Relaxed structures: Pm-3m FeCo(110) on R-3m CuAlO2(01-12)

3 cells of FeCo(110) on 2 of CuAlO2(01-12), with [001] along [2-1-10]; the film is strained by +0.2% and −2.0% in the plane and +1.0% along its normal. The learned potential PET-MAD placed the film on the substrate, for up to three pairs of terminations. DFT then relaxed up to 6 Å on each side of the interface, with the rest of the substrate held and the rest of the film rigid, and the same atoms of each slab alone.

The interface (16 Al, 18 Co, 16 Cu, 18 Fe and 32 O atoms), relaxed in r2SCAN+rVV10:
100
Lattice="2.8343 0 0 0 11.7613 0 0 0 43.2" pbc="T T F"
O 1.416 2.818 6.836
O 1.416 8.699 6.836
Cu 1.417 1.032 7.324
Cu 1.417 6.912 7.324
Al 2.834 3.791 7.401
Al 2.834 9.671 7.401
O 1.416 5.087 7.745
O 1.416 10.967 7.745
O 2.833 3.541 9.234
O 2.833 9.421 9.234
Cu 0.001 1.752 9.705
Al 1.416 4.711 9.675
Cu 0.001 7.633 9.705
Al 1.416 10.591 9.675
O 2.834 5.853 10.183
O 2.834 11.734 10.183
O 1.417 4.255 11.531
O 1.417 10.135 11.531
Cu 1.417 2.466 12.041
Al 0 5.406 12.041
Cu 1.417 8.346 12.041
Al 0 11.286 12.041
O 1.417 0.677 12.559
O 1.417 6.558 12.559
O 0 4.937 13.88
O 0 10.818 13.88
Al 1.417 0.208 14.399
Cu 0 3.148 14.399
Al 1.417 6.089 14.399
Cu 0 9.029 14.399
O 0 1.36 14.917
O 0 7.241 14.917
O 1.417 5.62 16.238
O 1.417 11.501 16.238
Al 0 0.891 16.756
Cu 1.417 3.832 16.756
Al 0 6.772 16.756
Cu 1.417 9.712 16.756
O 1.417 2.043 17.274
O 1.417 7.924 17.274
O 0 0.422 18.596
O 0 6.303 18.596
Al 1.417 1.574 19.114
Cu 0 4.515 19.114
Al 1.417 7.455 19.114
Cu 0 10.395 19.114
O 2.828 2.732 19.621
O 0.008 8.611 19.643
O 1.405 1.106 20.943
O 1.433 6.995 20.975
Al 2.814 2.265 21.446
Cu 1.41 5.213 21.481
Al 0.025 8.142 21.494
Cu 1.435 11.091 21.497
O 1.39 3.426 21.958
O 1.453 9.303 22.015
O 2.801 1.788 23.262
O 0.039 7.682 23.357
Al 1.36 2.938 23.783
Cu 0.11 0.027 23.873
Al 1.487 8.855 23.858
Cu 2.797 5.895 24.053
O 2.772 4.002 24.349
O 0.094 9.976 24.416
Fe 2.499 3.272 26.282
Fe 2.379 7.221 26.289
Fe 2.459 11.142 26.277
Co 1.064 1.323 26.36
Co 0.999 5.301 26.397
Co 0.93 9.14 26.417
Fe 2.442 1.326 28.286
Co 1.032 3.292 28.301
Fe 2.429 5.247 28.304
Co 0.998 7.212 28.325
Fe 2.401 9.172 28.324
Co 1.01 11.125 28.304
Co 1.018 1.329 30.307
Fe 2.436 3.286 30.309
Co 1.012 5.249 30.316
Fe 2.423 7.208 30.32
Co 1.004 9.171 30.323
Fe 2.429 11.136 30.312
Fe 2.429 1.33 32.313
Co 1.012 3.291 32.313
Fe 2.429 5.251 32.313
Co 1.012 7.211 32.313
Fe 2.429 9.171 32.313
Co 1.012 11.131 32.313
Co 1.012 1.33 34.332
Fe 2.429 3.291 34.332
Co 1.012 5.251 34.332
Fe 2.429 7.211 34.332
Co 1.012 9.171 34.332
Fe 2.429 11.131 34.332
Fe 2.429 1.33 36.35
Co 1.012 3.291 36.35
Fe 2.429 5.251 36.35
Co 1.012 7.211 36.35
Fe 2.429 9.171 36.35
Co 1.012 11.131 36.35

The strained slab of Pm-3m FeCo(110) alone (18 Co and 18 Fe atoms), relaxed in r2SCAN+rVV10:
36
Lattice="2.8343 0 0 0 11.7613 0 0 0 24" pbc="T T F"
Fe 2.786 3.482 6.98
Fe 2.786 7.402 6.98
Fe 2.786 11.323 6.98
Co 1.369 1.522 7.099
Co 1.369 5.442 7.099
Co 1.369 9.362 7.099
Fe 2.786 1.522 8.992
Co 1.369 3.482 9.01
Fe 2.786 5.442 8.992
Co 1.369 7.402 9.01
Fe 2.786 9.362 8.992
Co 1.369 11.323 9.01
Co 1.369 1.521 11.012
Fe 2.786 3.482 11.007
Co 1.369 5.442 11.012
Fe 2.786 7.402 11.007
Co 1.369 9.362 11.012
Fe 2.786 11.322 11.007
Fe 2.786 1.521 13.009
Co 1.369 3.482 13.009
Fe 2.786 5.442 13.009
Co 1.369 7.402 13.009
Fe 2.786 9.362 13.009
Co 1.369 11.322 13.009
Co 1.369 1.521 15.028
Fe 2.786 3.482 15.028
Co 1.369 5.442 15.028
Fe 2.786 7.402 15.028
Co 1.369 9.362 15.028
Fe 2.786 11.322 15.028
Fe 2.786 1.521 17.047
Co 1.369 3.482 17.047
Fe 2.786 5.442 17.047
Co 1.369 7.402 17.047
Fe 2.786 9.362 17.047
Co 1.369 11.322 17.047
